Orthorhombic Lu2InGe from first principles

Lu2InGe was modelled from La2InGe (Amm2; itself a constructed crystal) by replacing La by Lu.

Method
r2SCAN: meta-GGA DFT (our DFT code), gave the structure
PBEsol: plane-wave DFT (our DFT code), relaxed for itself

Computing times, on virtual CPUs of a shared AMD EPYC server
Method | k-points | One run
r2SCAN (our DFT code) | 9×9×9 | 72 s on 1 CPU
PBEsol (our DFT code) | 9×9×9 | 62 s on 1 CPU
mBEEF (VASP) | 9×9×9 | not given
r2SCAN+SOC (our DFT code) | 9×9×9 | 1.8 min on 2 CPUs
HSE06 (our DFT code) | 7×7×7 | 69 s on 4 CPUs
HSE03+SOC (our DFT code) | 7×7×7 | 3.2 min on 12 CPUs
One run is the wall time to compute the 4-atom cell from scratch, at fixed geometry with those k-points, plus any analysis of its bands, orbitals and charges, which differs between methods.

The plasma energy is the unscreened one, from the bands' slopes on the Fermi surface, which was sampled on a fine grid of its own, and not on the k-mesh. It is not the plasmon's energy, which is shifted by transitions between bands. Among metals that have been measured, Drude fits to optical data mostly come within 10% of such values for simple and noble metals. They are up to about 40% lower for transition metals and their compounds, and lower still for strongly correlated ones. The mean over directions is a root mean square. The resistivity is only the part that phonons cause in a perfect, ordered crystal, by the Boltzmann equation with harmonic phonons and no thermal expansion. In tests, half of 74 compounds measured 1.1 to 2 times r2SCAN's value, or 1.2 to 2.1 times PBEsol's, in part from their defects. A quarter measured more, carbides often several times as much, and a few about a third less than was computed. The mean over directions is the inverse of the mean conductivity, and is near a polycrystal's value.

Properties
Property | r2SCAN | PBEsol
Formation energy (eV/atom) | −0.674 | −0.606
Volume per atom (Å³) | 23.62 | 23.01
Resistivity from phonons at 300 K (mean over directions), in μΩ cm | 30.1 | 29.6
Drude plasma energy (mean over directions), in eV | 3.82 | 3.72

It has no band gap in r2SCAN, and the states at the Fermi level are mainly Lu d. It has none in HSE06 or HSE03+SOC either.

Stability
At 0 K, r2SCAN finds no imaginary vibration in a supercell of 108 atoms.

Structure
data_Lu2InGe
_symmetry_space_group_name_H-M 'Amm2'
_symmetry_Int_Tables_number 38
_cell_length_a 4.031
_cell_length_b 4.331
_cell_length_c 10.824
_cell_angle_alpha 90
_cell_angle_beta 90
_cell_angle_gamma 90
loop_
_atom_site_label
_atom_site_fract_x
_atom_site_fract_y
_atom_site_fract_z
Ge1 0.5 0 0.4535
In1 0 0 0.2792
Lu1 0 0 0.9988
Lu2 0.5 0 0.7209